Relaxed crystal structures

Sn3TeS5 (P31m), relaxed in r2SCAN+rVV10:
{"group": "P31m", "cell": {"a": 6.47, "c": 6.201}, "sites": [["Sn", "3c", 0.3413, 0, 0], ["Te", "1a", 0, 0, 0.2947], ["S", "2b", "1/3", "2/3", 0.2327], ["S", "3c", 0.6667, 0, 0.7655]]}

Sn7Te2Cl10 (P1), relaxed in r2SCAN+rVV10:
{"group": "P1", "cell": {"a": 11.894, "b": 12.238, "c": 4.317, "alpha": 90.18, "beta": 89.62, "gamma": 120.33}, "sites": [["Sn", "1a", 0, 0, 0.33], ["Sn", "1a", 0.1509, 0.6943, 0.3052], ["Sn", "1a", 0.3077, 0.375, 0.269], ["Sn", "1a", 0.6074, 0.7802, 0.2799], ["Sn", "1a", 0.883, 0.2974, 0.6752], ["Sn", "1a", 0.6683, 0.4896, 0.7268], ["Sn", "1a", 0.4493, 0.0514, 0.6324], ["Te", "1a", 0.5049, 0.3039, 0.2336], ["Te", "1a", 0.4694, 0.5705, 0.7531], ["Cl", "1a", 0.6151, 0.0586, 0.2316], ["Cl", "1a", 0.8726, 0.4402, 0.2329], ["Cl", "1a", 0.3724, 0.8042, 0.696], ["Cl", "1a", 0.1196, 0.4679, 0.7181], ["Cl", "1a", 0.2533, -0.0493, 0.2283], ["Cl", "1a", -0.0266, 0.1991, 0.2291], ["Cl", "1a", 0.7708, 0.7027, 0.2398], ["Cl", "1a", 0.8025, -0.0563, 0.7242], ["Cl", "1a", 0.0227, 0.7265, 0.7351], ["Cl", "1a", 0.1736, 0.1454, 0.7346]]}

Sn3TeS5 (I212121), relaxed in r2SCAN+rVV10:
{"group": "I2_12_12_1", "cell": {"a": 5.873, "b": 5.96, "c": 30.317}, "sites": [["Sn", "4c", 0, 0.25, 0.2984], ["Sn", "4c", 0, 0.25, 0.6189], ["Sn", "4c", 0, 0.25, 0.96], ["Te", "4a", 0.3009, 0, 0.25], ["S", "8d", 0.246, 0.4954, 0.3412], ["S", "8d", 0.7497, 0.5009, 0.4203], ["S", "4b", 0.25, 0.4972, 0]]}

Sn3TeS6 (C2), relaxed in r2SCAN+rVV10:
{"group": "C2", "cell": {"a": 6.296, "b": 10.991, "c": 22.631, "beta": 89.21}, "sites": [["Sn", "2a", 0, 0, 0], ["Sn", "2a", 0, 0.3334, 0], ["Sn", "2a", 0, 0.6666, 0], ["Sn", "4c", -0.0119, 0.0001, 0.2644], ["Sn", "4c", -0.0134, 0.3334, 0.2643], ["Sn", "4c", -0.0123, 0.6667, 0.2646], ["S", "4c", 0.3303, 0, 0.0649], ["S", "4c", 0.3302, 0.3333, 0.0649], ["S", "4c", 0.3303, 0.6666, 0.0649], ["S", "4c", 0.6571, 0, 0.1999], ["S", "4c", 0.6567, 0.3334, 0.1993], ["S", "4c", 0.658, 0.6668, 0.1995], ["S", "4c", 0.3156, -0.0002, 0.3298], ["S", "4c", 0.3182, 0.3329, 0.3294], ["S", "4c", 0.318, 0.6679, 0.3294], ["Te", "2b", 0, 0.1427, 0.5], ["Te", "4c", 0.3244, -0.0131, 0.5372]]}

Sn3TeS6 (C2), relaxed in vdW-DF3-opt2:
{"group": "C2", "cell": {"a": 6.338, "b": 11.05, "c": 21.982, "beta": 89.07}, "sites": [["Sn", "2a", 0, 0, 0], ["Sn", "2a", 0, 0.3334, 0], ["Sn", "2a", 0, 0.6666, 0], ["Sn", "4c", -0.0133, 0.0003, 0.2663], ["Sn", "4c", -0.0162, 0.3334, 0.2662], ["Sn", "4c", -0.0139, 0.6665, 0.2661], ["S", "4c", 0.3298, 0, 0.0676], ["S", "4c", 0.3296, 0.3333, 0.0676], ["S", "4c", 0.3297, 0.6666, 0.0676], ["S", "4c", 0.6562, -0.0003, 0.1991], ["S", "4c", 0.6552, 0.3338, 0.1982], ["S", "4c", 0.6564, 0.667, 0.1986], ["S", "4c", 0.3125, -0.0001, 0.3347], ["S", "4c", 0.3163, 0.3323, 0.334], ["S", "4c", 0.3146, 0.6684, 0.3341], ["Te", "2b", 0, 0.1366, 0.5], ["Te", "4c", 0.321, -0.0238, 0.5379]]}

Sn16Te7O40 (P1), relaxed in r2SCAN+rVV10:
{"group": "P1", "cell": {"a": 5.721, "b": 4.756, "c": 32.436, "alpha": 89.28, "beta": 92.58, "gamma": 89.98}, "sites": [["Te", "1a", 0, 0, 0], ["Te", "1a", 0.4985, 0.4945, -0.0004], ["O", "1a", 0.2144, 0.3044, 0.0309], ["O", "1a", 0.714, 0.1883, 0.031], ["O", "1a", 0.7947, 0.6751, 0.987], ["O", "1a", 0.297, 0.825, 0.9877], ["Sn", "1a", 0.7165, -0.0118, 0.0852], ["Sn", "1a", 0.2174, 0.4939, 0.0853], ["O", "1a", 0.9313, 0.2995, 0.1103], ["O", "1a", 0.4308, 0.1775, 0.1103], ["O", "1a", 0.5145, 0.6589, 0.0584], ["O", "1a", 1.0137, 0.8268, 0.0584], ["Sn", "1a", 0.4249, -0.0152, 0.167], ["Sn", "1a", 0.9248, 0.4825, 0.1669], ["O", "1a", 0.6417, 0.2867, 0.1921], ["O", "1a", 0.1417, 0.1765, 0.1921], ["O", "1a", 0.2072, 0.6831, 0.1416], ["O", "1a", 0.7071, 0.789, 0.1415], ["Sn", "1a", 0.133, -0.0235, 0.2487], ["Sn", "1a", 0.6331, 0.4767, 0.2487], ["O", "1a", 0.3498, 0.2798, 0.2738], ["O", "1a", 0.8497, 0.169, 0.2738], ["O", "1a", 0.9158, 0.6741, 0.2235], ["O", "1a", 0.4158, 0.7835, 0.2236], ["Sn", "1a", 0.8411, -0.0304, 0.3305], ["Sn", "1a", 0.3411, 0.4694, 0.3305], ["O", "1a", 1.0577, 0.2729, 0.3555], ["O", "1a", 0.5577, 0.1616, 0.3555], ["O", "1a", 0.6244, 0.6662, 0.3055], ["O", "1a", 0.1243, 0.777, 0.3055], ["Sn", "1a", 0.5492, -0.0378, 0.4123], ["Sn", "1a", 1.0492, 0.4624, 0.4123], ["O", "1a", 0.766, 0.2655, 0.4373], ["O", "1a", 0.266, 0.1548, 0.4373], ["O", "1a", 0.3326, 0.6589, 0.3873], ["O", "1a", 0.8326, 0.7702, 0.3873], ["Sn", "1a", 0.2573, -0.0447, 0.4941], ["Sn", "1a", 0.7573, 0.4551, 0.4941], ["O", "1a", 0.4747, 0.2576, 0.5193], ["O", "1a", 0.9747, 0.1485, 0.5193], ["O", "1a", 1.0405, 0.6521, 0.469], ["O", "1a", 0.5405, 0.7627, 0.469], ["Sn", "1a", 0.9656, -0.0532, 0.5759], ["Sn", "1a", 0.4655, 0.4493, 0.5759], ["O", "1a", 0.1836, 0.2481, 0.6013], ["O", "1a", 0.6837, 0.1434, 0.6013], ["O", "1a", 0.7484, 0.6454, 0.5507], ["O", "1a", 0.2485, 0.755, 0.5507], ["Sn", "1a", 0.6738, -0.0561, 0.6576], ["Sn", "1a", 0.1732, 0.4379, 0.6576], ["O", "1a", 0.8774, 0.2709, 0.6846], ["O", "1a", 0.3778, 0.1066, 0.6846], ["O", "1a", 0.4587, 0.6329, 0.6325], ["O", "1a", 0.9591, 0.7535, 0.6324], ["Te", "1a", 0.3903, -0.0712, 0.7429], ["Te", "1a", 0.8907, 0.438, 0.7432], ["O", "1a", 0.5965, 0.255, 0.7563], ["O", "1a", 1.0958, 0.1092, 0.7558], ["O", "1a", 1.1753, 0.6299, 0.7118], ["O", "1a", 0.6758, 0.7417, 0.7116], ["Te", "1a", 0.3342, 0.4359, 0.8383], ["Te", "1a", 0.6764, 0.8092, 0.8679], ["Te", "1a", 0.0208, 0.4437, 0.8998]]}

Cd2Sn5O9Te2 (P1), relaxed in r2SCAN+rVV10:
{"group": "P1", "cell": {"a": 5.764, "b": 4.747, "c": 47.834, "alpha": 90, "beta": 88.96, "gamma": 89.99}, "sites": [["Sn", "1a", 0, 0, 0], ["Sn", "1a", 0.5028, 0.512, 0.0004], ["O", "1a", 0.1973, 0.3216, 0.0166], ["O", "1a", 0.6972, 0.1884, 0.0169], ["Sn", "1a", 0.6682, 0.0039, 0.0561], ["Sn", "1a", 0.1675, 0.505, 0.056], ["O", "1a", 0.8763, 0.3096, 0.0728], ["O", "1a", 0.3762, 0.1997, 0.0728], ["O", "1a", 0.4551, 0.7038, 0.0394], ["O", "1a", 0.955, 0.8048, 0.0389], ["Sn", "1a", 0.3472, 0.0047, 0.1113], ["Sn", "1a", 0.8474, 0.5047, 0.1113], ["O", "1a", 0.5559, 0.31, 0.1281], ["O", "1a", 0.056, 0.1995, 0.1282], ["O", "1a", 0.138, 0.7001, 0.0944], ["O", "1a", 0.6387, 0.8099, 0.0945], ["Sn", "1a", 0.0274, 0.0046, 0.1666], ["Sn", "1a", 0.5274, 0.5047, 0.1666], ["O", "1a", 0.2361, 0.3099, 0.1835], ["O", "1a", 0.7361, 0.1993, 0.1834], ["O", "1a", 0.8188, 0.6993, 0.1497], ["O", "1a", 0.3187, 0.8099, 0.1497], ["Sn", "1a", 0.7075, 0.0046, 0.2219], ["Sn", "1a", 0.2075, 0.5046, 0.2219], ["O", "1a", 0.9162, 0.3098, 0.2387], ["O", "1a", 0.4162, 0.1994, 0.2387], ["O", "1a", 0.4988, 0.6994, 0.205], ["O", "1a", -0.0011, 0.8099, 0.205], ["Sn", "1a", 0.3877, 0.0046, 0.2772], ["Sn", "1a", 0.8877, 0.5046, 0.2772], ["O", "1a", 0.5964, 0.3099, 0.294], ["O", "1a", 0.0964, 0.1993, 0.294], ["O", "1a", 0.179, 0.6994, 0.2603], ["O", "1a", 0.679, 0.8098, 0.2603], ["Sn", "1a", 0.0678, 0.0046, 0.3325], ["Sn", "1a", 0.5678, 0.5045, 0.3325], ["O", "1a", 0.2765, 0.3098, 0.3493], ["O", "1a", 0.7764, 0.1991, 0.3493], ["O", "1a", 0.8591, 0.6993, 0.3156], ["O", "1a", 0.3592, 0.8098, 0.3156], ["Sn", "1a", 0.7479, 0.0045, 0.3877], ["Sn", "1a", 0.248, 0.5045, 0.3878], ["O", "1a", -0.0435, 0.3097, 0.4046], ["O", "1a", 0.4571, 0.1998, 0.4046], ["O", "1a", 0.5392, 0.6993, 0.3709], ["O", "1a", 0.0393, 0.8099, 0.3709], ["Sn", "1a", 0.4276, 0.0048, 0.443], ["Sn", "1a", -0.073, 0.5037, 0.443], ["O", "1a", 0.64, 0.3046, 0.4601], ["O", "1a", 0.1401, 0.2036, 0.4597], ["O", "1a", 0.219, 0.6994, 0.4263], ["O", "1a", 0.719, 0.8094, 0.4263], ["Sn", "1a", 0.0929, 0.0115, 0.4987], ["Sn", "1a", 0.5945, 0.4993, 0.499], ["O", "1a", 0.898, 0.6878, 0.4822], ["O", "1a", 0.398, 0.8214, 0.4824], ["Te", "1a", 0.0534, 0.6069, 0.5652], ["Cd", "1a", 0.8423, 0.1071, 0.5816], ["Te", "1a", 0.5068, 0.1091, 0.6237], ["Cd", "1a", 0.2466, 0.6092, 0.6185], ["Te", "1a", 0.0077, 0.6092, 0.6713], ["Cd", "1a", 0.7486, 0.1093, 0.6746], ["Te", "1a", 0.4965, 0.1092, 0.7251], ["Cd", "1a", 0.2397, 0.6093, 0.7224], ["Te", "1a", -0.0109, 0.6092, 0.7738], ["Cd", "1a", 0.7315, 0.1093, 0.7765], ["Te", "1a", 0.4842, 0.1092, 0.8276], ["Cd", "1a", 0.2262, 0.6093, 0.8242], ["Te", "1a", -0.031, 0.6094, 0.8751], ["Cd", "1a", 0.7074, 0.1096, 0.8804], ["Te", "1a", 0.498, 0.1061, 0.9337], ["Cd", "1a", 0.2921, 0.6065, 0.9172]]}

Sn2TeS3Cl2 (P1), relaxed in r2SCAN+rVV10:
{"group": "P1", "cell": {"a": 6.329, "b": 6.351, "c": 26.958, "alpha": 87.38, "beta": 89.04, "gamma": 119.99}, "sites": [["Sn", "1a", 0, 0, 0], ["Sn", "1a", 0.3333, 0.6666, 0.0002], ["Sn", "1a", 0.6667, 0.3334, -0.0001], ["S", "1a", 0.6789, 0.0165, 0.9456], ["S", "1a", 0.0124, 0.6834, 0.9456], ["S", "1a", 0.3454, 0.3502, 0.9456], ["S", "1a", 0.3212, -0.0164, 0.0545], ["S", "1a", -0.0125, 0.3164, 0.0545], ["S", "1a", 0.6547, 0.6498, 0.0545], ["Sn", "1a", -0.0511, -0.0679, 0.2221], ["Sn", "1a", 0.2845, 0.5983, 0.222], ["Sn", "1a", 0.6178, 0.2676, 0.2217], ["S", "1a", 0.6296, -0.0507, 0.1676], ["S", "1a", -0.0363, 0.6169, 0.1676], ["S", "1a", 0.2944, 0.2815, 0.1674], ["S", "1a", 0.2723, -0.0824, 0.2763], ["S", "1a", -0.0616, 0.2493, 0.2768], ["S", "1a", 0.604, 0.5815, 0.2769], ["Te", "1a", -0.0186, 0.5597, 0.3944], ["Te", "1a", 0.4824, -0.0871, 0.3934], ["Te", "1a", 0.6377, -0.1131, 0.4842], ["Te", "1a", 0.7831, 0.5356, 0.4845], ["Sn", "1a", 0.0764, 0.0579, 0.6318], ["Cl", "1a", 0.4128, 0.0479, 0.6014], ["Cl", "1a", 0.072, 0.3767, 0.5889], ["Cl", "1a", 0.7326, 0.6957, 0.6162], ["Cl", "1a", 0.0838, 0.1041, 0.7159], ["Sn", "1a", 0.3785, 0.7315, 0.8011], ["Cl", "1a", 0.401, 0.7621, 0.7156], ["Cl", "1a", 0.713, 0.7192, 0.8292], ["Cl", "1a", 0.3734, 0.0633, 0.8302], ["Cl", "1a", 1.0286, 0.3803, 0.8285]]}

Sn8Te3S12Cl8 (P1), no spin, relaxed in r2SCAN+rVV10:
{"group": "P1", "cell": {"a": 6.282, "b": 6.33, "c": 25.854, "alpha": 85.74, "beta": 90.1, "gamma": 119.81}, "sites": [["Sn", "1a", 0, 0, 0], ["Sn", "1a", 0.3332, 0.6666, 0.0003], ["Sn", "1a", 0.6666, 0.3333, 0], ["S", "1a", 0.677, 0.0225, 0.943], ["S", "1a", 0.0112, 0.6895, 0.943], ["S", "1a", 0.3441, 0.3562, 0.943], ["S", "1a", 0.3225, 0.9775, 0.0572], ["S", "1a", 0.9887, 0.3102, 0.0571], ["S", "1a", 0.6563, 0.6439, 0.0571], ["Sn", "1a", 0.9559, 0.9067, 0.2327], ["Sn", "1a", 0.2899, 0.5732, 0.2329], ["Sn", "1a", 0.6215, 0.2404, 0.2326], ["S", "1a", 0.6334, 0.9293, 0.1757], ["S", "1a", 0.967, 0.5959, 0.1759], ["S", "1a", 0.2997, 0.2639, 0.1753], ["S", "1a", 0.2789, 0.8865, 0.2897], ["S", "1a", 0.9447, 0.2155, 0.2899], ["S", "1a", 0.61, 0.5494, 0.2903], ["Te", "1a", 0.9571, 0.4617, 0.41], ["Te", "1a", 0.4564, 0.792, 0.4263], ["Te", "1a", 0.6586, 0.5357, 0.4767], ["Sn", "1a", 0.003, -0.062, 0.6086], ["Cl", "1a", 0.3241, -0.0977, 0.5765], ["Cl", "1a", -0.0488, 0.1907, 0.5473], ["Cl", "1a", 0.6713, 0.5486, 0.6225], ["Cl", "1a", 0.0763, 0.1175, 0.6858], ["Sn", "1a", 0.3707, 0.747, 0.7926], ["Cl", "1a", 0.3857, 0.77, 0.7035], ["Cl", "1a", 0.7109, 0.7375, 0.8221], ["Cl", "1a", 0.3653, 0.081, 0.8201], ["Cl", "1a", 0.0212, 0.393, 0.8219]]}

Sn7Te3S10Cl8 (P1), relaxed in r2SCAN+rVV10:
{"group": "P1", "cell": {"a": 6.285, "b": 9.711, "c": 28.182, "alpha": 99.3, "beta": 82.67, "gamma": 109.01}, "sites": [["Sn", "1a", 0, 0, 0], ["Sn", "1a", 0.6004, 0.2004, 0.0005], ["Sn", "1a", 0.2005, 0.4003, -0.0001], ["Sn", "1a", 0.8006, 0.5999, -0.0004], ["Sn", "1a", 0.4003, 0.8004, 0], ["S", "1a", 0.6852, -0.0201, 0.9472], ["S", "1a", 0.2872, 0.1795, 0.9476], ["S", "1a", 0.8867, 0.3785, 0.9466], ["S", "1a", 0.487, 0.5801, 0.9469], ["S", "1a", 0.0869, 0.7794, 0.9467], ["S", "1a", 0.313, 0.0203, 0.0532], ["S", "1a", 0.9143, 0.221, 0.0531], ["S", "1a", 0.5148, 0.4216, 0.0529], ["S", "1a", 0.1135, 0.6205, 0.0527], ["S", "1a", 0.7144, 0.8205, 0.0528], ["Sn", "1a", -0.0789, 0.0844, 0.2157], ["Sn", "1a", 0.5195, 0.2834, 0.2152], ["Sn", "1a", 0.12, 0.4846, 0.2164], ["Sn", "1a", 0.7212, 0.6831, 0.2148], ["Sn", "1a", 0.3193, 0.8837, 0.2162], ["S", "1a", 0.6064, 0.0624, 0.163], ["S", "1a", 0.2054, 0.2645, 0.1628], ["S", "1a", 0.8081, 0.4627, 0.1625], ["S", "1a", 0.4042, 0.6627, 0.1628], ["S", "1a", 0.0089, 0.8642, 0.1626], ["S", "1a", 0.2332, 0.1063, 0.2689], ["S", "1a", 0.8311, 0.3044, 0.269], ["S", "1a", 0.4361, 0.5044, 0.2686], ["S", "1a", 0.0316, 0.7048, 0.2692], ["S", "1a", 0.6347, 0.9021, 0.2684], ["Te", "1a", 0.7693, 1.1537, 0.3887], ["Te", "1a", 0.0064, 0.0397, 0.4401], ["Te", "1a", 0.3325, 0.9506, 0.3766], ["Te", "1a", 1.1271, 0.5125, 0.3824], ["Te", "1a", 0.5481, 0.7097, 0.4139], ["Te", "1a", 0.7799, 0.5508, 0.4488], ["Sn", "1a", 0.4074, 0.0254, 0.5676], ["Cl", "1a", 0.5606, 0.2109, 0.5194], ["Cl", "1a", 0.1544, 0.4413, 0.5289], ["Cl", "1a", 0.698, 0.9519, 0.5849], ["Cl", "1a", 0.2195, 0.1191, 0.6335], ["Sn", "1a", 0.977, 0.5133, 0.6007], ["Cl", "1a", 1.1544, 0.8314, 0.5246], ["Cl", "1a", 0.6707, 0.5803, 0.5897], ["Cl", "1a", 0.8514, 0.325, 0.6477], ["Cl", "1a", 0.2245, 0.709, 0.6437], ["Sn", "1a", 0.6506, 0.6545, 0.7604], ["Cl", "1a", -0.0519, 0.584, 0.775], ["Cl", "1a", 0.7874, 0.8412, 0.7127], ["Cl", "1a", 0.4062, 0.4601, 0.7163], ["Cl", "1a", 0.4635, 0.338, 0.8368], ["Sn", "1a", 0.2184, 1.1389, 0.7946], ["Cl", "1a", 0.4149, 1.0461, 0.7303], ["Cl", "1a", 1.0599, 0.9518, 0.8414], ["Cl", "1a", 0.4669, 0.7305, 0.8304], ["Cl", "1a", 0.9351, 0.2136, 0.7746]]}

Sn20Te9S30Cl20 (P1), no spin, relaxed in r2SCAN+rVV10:
{"group": "P1", "cell": {"a": 6.286, "b": 6.339, "c": 64.574, "alpha": 89.86, "beta": 89.71, "gamma": 119.58}, "sites": [["Sn", "1a", 0, 0, 0], ["Sn", "1a", 0.3335, 0.6668, 0], ["Sn", "1a", 0.6667, 0.3335, 0], ["S", "1a", 0.6684, 0.0014, 0.9773], ["S", "1a", 0.0018, 0.6683, 0.9773], ["S", "1a", 0.3352, 0.335, 0.9773], ["S", "1a", 0.3317, -0.0013, 0.0227], ["S", "1a", -0.0016, 0.3319, 0.0227], ["S", "1a", 0.6651, 0.6653, 0.0227], ["Sn", "1a", -0.0062, -0.0058, 0.0925], ["Sn", "1a", 0.3271, 0.6609, 0.0925], ["Sn", "1a", 0.6605, 0.3276, 0.0925], ["S", "1a", 0.6621, -0.0043, 0.0698], ["S", "1a", -0.0045, 0.6623, 0.0698], ["S", "1a", 0.3288, 0.329, 0.0698], ["S", "1a", 0.3255, -0.0072, 0.1153], ["S", "1a", -0.0079, 0.3261, 0.1153], ["S", "1a", 0.6588, 0.6594, 0.1153], ["Sn", "1a", -0.0124, -0.0117, 0.1851], ["Sn", "1a", 0.3209, 0.655, 0.1851], ["Sn", "1a", 0.6542, 0.3217, 0.1851], ["S", "1a", 0.6559, -0.0102, 0.1624], ["S", "1a", -0.0108, 0.6565, 0.1624], ["S", "1a", 0.3226, 0.3231, 0.1624], ["S", "1a", 0.3192, -0.0131, 0.2078], ["S", "1a", -0.0141, 0.3202, 0.2078], ["S", "1a", 0.6525, 0.6535, 0.2078], ["Sn", "1a", -0.0188, -0.0176, 0.2777], ["Sn", "1a", 0.3146, 0.6491, 0.2777], ["Sn", "1a", 0.648, 0.3158, 0.2777], ["S", "1a", 0.6496, -0.0161, 0.255], ["S", "1a", -0.017, 0.6506, 0.2549], ["S", "1a", 0.3163, 0.3172, 0.255], ["S", "1a", 0.3129, -0.0191, 0.3004], ["S", "1a", -0.0205, 0.3143, 0.3004], ["S", "1a", 0.6463, 0.6477, 0.3004], ["Sn", "1a", -0.0254, -0.0237, 0.3703], ["Sn", "1a", 0.3087, 0.643, 0.3704], ["Sn", "1a", 0.6403, 0.3099, 0.3703], ["S", "1a", 0.643, -0.0223, 0.3476], ["S", "1a", -0.0237, 0.644, 0.3477], ["S", "1a", 0.3095, 0.3122, 0.3475], ["S", "1a", 0.3068, -0.0226, 0.393], ["S", "1a", -0.0273, 0.3064, 0.3931], ["S", "1a", 0.6381, 0.641, 0.3933], ["Te", "1a", 0.5057, 0.9464, 0.4482], ["Te", "1a", 0.7122, 0.6838, 0.4673], ["Te", "1a", 0.0144, 0.6041, 0.4408], ["Te", "1a", 0.7166, 0.3513, 0.5091], ["Te", "1a", 0.8987, 0.0487, 0.5228], ["Te", "1a", 0.2378, 0.0534, 0.4939], ["Te", "1a", 0.8566, 0.7112, 0.5703], ["Te", "1a", 0.0215, 0.3844, 0.5792], ["Te", "1a", 0.3903, 0.448, 0.5515], ["Sn", "1a", 0.3833, 0.0433, 0.6339], ["Cl", "1a", 0.4078, 0.081, 0.5984], ["Cl", "1a", 0.0324, 0.0368, 0.6449], ["Cl", "1a", 0.3764, 0.692, 0.6439], ["Cl", "1a", 0.7218, 0.3764, 0.6469], ["Sn", "1a", 0.6941, 0.6928, 0.7053], ["Cl", "1a", 0.6887, 0.6909, 0.7409], ["Cl", "1a", 0.0416, 0.6964, 0.6935], ["Cl", "1a", 0.6937, 0.0335, 0.6931], ["Cl", "1a", 0.3546, 0.353, 0.6933], ["Sn", "1a", 0.019, 0.3506, 0.7752], ["Cl", "1a", 0.0201, 0.3526, 0.7396], ["Cl", "1a", 0.362, 0.3487, 0.787], ["Cl", "1a", 0.0189, 0.6913, 0.7872], ["Cl", "1a", 0.6773, 0.0097, 0.7872], ["Sn", "1a", 0.3538, 0.0149, 0.8471], ["Cl", "1a", 0.353, 0.0132, 0.8827], ["Cl", "1a", 0.011, 0.0169, 0.8352], ["Cl", "1a", 0.3537, 0.674, 0.8351], ["Cl", "1a", 0.6956, 0.3556, 0.8351], ["Sn", "1a", 0.6799, 0.6731, 0.9168], ["Cl", "1a", 0.6849, 0.6752, 0.8812], ["Cl", "1a", 0.3328, 0.6691, 0.9287], ["Cl", "1a", 0.6819, 0.3329, 0.9289], ["Cl", "1a", 0.0175, 0.0143, 0.9289]]}

Sn20Te9S30Cl20 (P1), relaxed in r2SCAN+rVV10:
{"group": "P1", "cell": {"a": 6.286, "b": 6.339, "c": 64.574, "alpha": 89.86, "beta": 89.7, "gamma": 119.58}, "sites": [["Sn", "1a", 0, 0, 0], ["Sn", "1a", 0.3335, 0.6668, 0], ["Sn", "1a", 0.6667, 0.3335, 0], ["S", "1a", 0.6684, 0.0014, 0.9773], ["S", "1a", 0.0018, 0.6683, 0.9773], ["S", "1a", 0.3353, 0.335, 0.9773], ["S", "1a", 0.3317, -0.0014, 0.0227], ["S", "1a", -0.0017, 0.3319, 0.0227], ["S", "1a", 0.665, 0.6653, 0.0227], ["Sn", "1a", -0.0064, -0.0058, 0.0926], ["Sn", "1a", 0.327, 0.6609, 0.0926], ["Sn", "1a", 0.6603, 0.3276, 0.0926], ["S", "1a", 0.662, -0.0043, 0.0698], ["S", "1a", -0.0046, 0.6624, 0.0698], ["S", "1a", 0.3287, 0.329, 0.0698], ["S", "1a", 0.3252, -0.0072, 0.1153], ["S", "1a", -0.0081, 0.3261, 0.1153], ["S", "1a", 0.6586, 0.6594, 0.1153], ["Sn", "1a", -0.0128, -0.0117, 0.1851], ["Sn", "1a", 0.3206, 0.655, 0.1851], ["Sn", "1a", 0.6539, 0.3217, 0.1851], ["S", "1a", 0.6556, -0.0102, 0.1624], ["S", "1a", -0.011, 0.6565, 0.1624], ["S", "1a", 0.3223, 0.3232, 0.1624], ["S", "1a", 0.3188, -0.0131, 0.2079], ["S", "1a", -0.0145, 0.3202, 0.2079], ["S", "1a", 0.6522, 0.6535, 0.2079], ["Sn", "1a", -0.0193, -0.0176, 0.2777], ["Sn", "1a", 0.3141, 0.6491, 0.2777], ["Sn", "1a", 0.6474, 0.3158, 0.2777], ["S", "1a", 0.6491, -0.0161, 0.255], ["S", "1a", -0.0175, 0.6506, 0.255], ["S", "1a", 0.3158, 0.3173, 0.255], ["S", "1a", 0.3123, -0.0191, 0.3005], ["S", "1a", -0.0211, 0.3143, 0.3004], ["S", "1a", 0.6458, 0.6477, 0.3004], ["Sn", "1a", -0.0261, -0.0236, 0.3703], ["Sn", "1a", 0.308, 0.643, 0.3704], ["Sn", "1a", 0.6395, 0.31, 0.3703], ["S", "1a", 0.6423, -0.0222, 0.3476], ["S", "1a", -0.0243, 0.6441, 0.3477], ["S", "1a", 0.3088, 0.3122, 0.3475], ["S", "1a", 0.306, -0.0226, 0.393], ["S", "1a", -0.0281, 0.3064, 0.3931], ["S", "1a", 0.6373, 0.641, 0.3933], ["Te", "1a", 0.5053, 0.9467, 0.4482], ["Te", "1a", 0.7119, 0.6843, 0.4673], ["Te", "1a", 0.0139, 0.6043, 0.4409], ["Te", "1a", 0.7164, 0.3516, 0.5091], ["Te", "1a", 0.8985, 0.0491, 0.5228], ["Te", "1a", 0.2376, 0.0536, 0.4939], ["Te", "1a", 0.8563, 0.7114, 0.5704], ["Te", "1a", 0.0211, 0.3846, 0.5792], ["Te", "1a", 0.39, 0.4483, 0.5515], ["Sn", "1a", 0.3838, 0.0436, 0.6339], ["Cl", "1a", 0.4076, 0.0811, 0.5984], ["Cl", "1a", 0.033, 0.0373, 0.645], ["Cl", "1a", 0.377, 0.6924, 0.6439], ["Cl", "1a", 0.7225, 0.3768, 0.6468], ["Sn", "1a", 0.6949, 0.6932, 0.7052], ["Cl", "1a", 0.6893, 0.6912, 0.7408], ["Cl", "1a", 0.0424, 0.6969, 0.6935], ["Cl", "1a", 0.6945, 0.034, 0.6931], ["Cl", "1a", 0.3555, 0.3535, 0.6933], ["Sn", "1a", 0.0196, 0.3508, 0.7751], ["Cl", "1a", 0.0208, 0.3528, 0.7395], ["Cl", "1a", 0.3625, 0.3489, 0.787], ["Cl", "1a", 0.0195, 0.6915, 0.7872], ["Cl", "1a", 0.6779, 0.0099, 0.7872], ["Sn", "1a", 0.3542, 0.015, 0.8471], ["Cl", "1a", 0.3532, 0.0132, 0.8827], ["Cl", "1a", 0.0115, 0.017, 0.8352], ["Cl", "1a", 0.3542, 0.6741, 0.8351], ["Cl", "1a", 0.696, 0.3557, 0.835], ["Sn", "1a", 0.6801, 0.6731, 0.9168], ["Cl", "1a", 0.6851, 0.6752, 0.8812], ["Cl", "1a", 0.333, 0.6692, 0.9287], ["Cl", "1a", 0.6821, 0.3329, 0.9289], ["Cl", "1a", 0.0177, 0.0143, 0.9289]]}
